Relaxed structures: GaAs0.6875P0.3125/Al0.5625Ga0.4375P on GaP(110)

Each layer is strained to the substrate's lattice, and an alloy is one quasirandom cell.

Bulk GaAs0.6875P0.3125, strained in its (110) plane (11 As, 16 Ga and 5 P atoms), relaxed in r2SCAN+rVV10:
32
Lattice="7.6863 0 0 0 10.87 0 0 0 8.0206" pbc="T T T"
Ga 3.843 5.504 0.948
Ga 7.643 0.005 0.951
As 1.925 4.058 0.987
As 5.763 4.059 0.986
Ga 0.001 5.476 1.001
As 1.919 9.49 0.991
P 5.766 9.493 0.988
Ga 3.885 10.85 1.001
As 3.85 1.304 3.016
As 7.68 1.302 3.014
Ga 1.926 2.724 3.007
Ga 5.761 2.734 3.014
As 3.852 6.807 3.014
As 7.678 6.812 3.015
Ga 5.768 8.254 3.009
Ga 1.918 8.219 3.056
As 1.924 4.058 5.028
As 5.761 4.057 5.028
Ga 7.679 5.466 5.015
P 1.92 9.498 5.029
P 5.766 9.494 5.026
Ga 3.846 10.814 5.016
Ga 3.85 5.494 5.067
Ga 7.683 10.839 5.063
As 3.849 1.307 7.011
P 7.678 1.304 7.01
Ga 1.876 2.674 7.018
Ga 5.808 2.685 7.01
P 3.852 6.817 7.01
As 7.679 6.814 7.011
Ga 1.964 8.173 6.974
Ga 5.724 8.209 7.016

A superlattice of the two layers (18 Al, 22 As, 46 Ga and 42 P atoms), relaxed in r2SCAN:
128
Lattice="7.6863 0 0 0 10.87 0 0 0 31.4927" pbc="T T T"
Ga 3.884 0.015 0.946
Ga 7.646 0.022 0.965
As 1.924 4.069 0.994
As 5.763 4.068 0.99
Ga 0 5.501 0.966
Ga 3.844 5.508 0.981
As 1.921 9.497 0.996
P 5.765 9.508 1
As 3.849 1.311 2.993
As 7.679 1.311 3.031
Ga 1.923 2.733 3.012
Ga 5.761 2.744 3.017
As 3.851 6.826 3.035
As 7.677 6.828 2.998
Ga 5.765 8.275 3.022
Ga 1.92 8.24 3.071
As 1.924 4.071 5.031
As 5.76 4.069 5.033
Ga 7.677 5.48 5.004
P 1.919 9.515 5.043
P 5.765 9.509 5.039
Ga 3.846 10.83 5.01
Ga 3.849 5.508 5.08
Ga 7.681 10.854 5.079
As 3.847 1.322 7.01
P 7.678 1.322 7.021
Ga 1.875 2.692 7.024
Ga 5.806 2.701 7.021
P 3.851 6.83 7.022
As 7.677 6.823 7.009
Ga 1.962 8.186 6.984
Ga 5.724 8.221 7.023
Ga 7.643 0.019 8.979
As 1.924 4.071 9.018
As 5.761 4.072 9.023
Ga 0.001 5.49 9.026
Ga 3.842 5.516 8.978
As 1.917 9.502 9.023
P 5.766 9.508 9.012
Ga 3.883 10.863 9.024
As 3.85 1.316 11.043
As 7.678 1.314 11.043
Ga 1.925 2.734 11.039
As 3.852 6.822 11.042
As 7.676 6.826 11.041
Ga 5.767 8.271 11.031
Ga 5.76 2.748 11.054
Ga 1.918 8.233 11.094
Ga 7.681 5.48 13.041
P 5.765 9.508 13.047
As 1.924 4.07 13.058
As 5.761 4.067 13.077
Ga 3.847 5.509 13.093
P 1.921 9.512 13.071
Ga 3.846 10.835 13.051
Ga 7.683 10.86 13.096
P 0.001 1.323 15.048
P 3.843 6.811 15.045
Ga 1.963 8.197 15.028
Ga 5.723 8.199 15.017
As 3.842 1.319 15.06
Ga 1.881 2.714 15.068
Ga 5.805 2.709 15.08
As -0.001 6.804 15.054
P 1.926 4.061 16.999
P 5.765 4.063 17.003
Al 0.003 5.406 17.041
Ga 3.846 5.428 16.973
P 1.92 9.495 17.001
P 5.768 9.494 16.993
Al 0.001 10.856 16.991
Al 3.843 10.828 17.06
P -0.001 1.349 18.92
Al 1.926 2.709 18.934
Ga 5.758 2.709 18.934
P 3.844 6.771 18.918
Al 1.923 8.132 18.925
Al 5.765 8.131 18.922
P 3.843 1.346 18.956
P 0.001 6.775 18.954
P 1.922 4.062 20.866
P 5.767 4.061 20.865
Al 0.001 5.422 20.879
Ga 3.847 5.419 20.859
P 1.923 9.497 20.854
P 5.766 9.494 20.856
Al 0 10.864 20.855
Ga 3.848 10.861 20.879
P 0 1.344 22.79
P 3.845 1.343 22.804
Ga 1.926 2.707 22.793
Ga 5.761 2.706 22.791
P 0 6.782 22.801
P 3.842 6.779 22.788
Al 1.922 8.145 22.788
Ga 5.761 8.142 22.792
P 1.924 4.063 24.722
P 5.766 4.062 24.718
Al 0.001 5.425 24.727
Ga 3.847 5.423 24.719
P 1.923 9.498 24.721
P 5.766 9.495 24.729
Al -0.001 10.862 24.723
Al 3.846 10.857 24.73
Ga 5.759 2.707 26.646
P 0 1.348 26.656
P 3.842 1.344 26.656
Al 1.924 2.711 26.656
P 0.002 6.777 26.661
P 3.843 6.775 26.657
Al 1.924 8.139 26.65
Al 5.764 8.136 26.664
P 1.922 4.064 28.587
P 5.767 4.063 28.57
Ga 3.85 5.419 28.593
Al 7.683 5.422 28.591
P 1.922 9.5 28.576
P 5.766 9.497 28.596
Ga 3.848 10.857 28.586
Al 7.684 10.858 28.586
P 3.851 1.341 30.503
P 7.679 1.342 30.512
Ga 1.925 2.68 30.495
Ga 5.761 2.693 30.478
P 3.851 6.797 30.513
P 7.675 6.796 30.505
Al 1.919 8.125 30.488
Ga 5.763 8.162 30.544
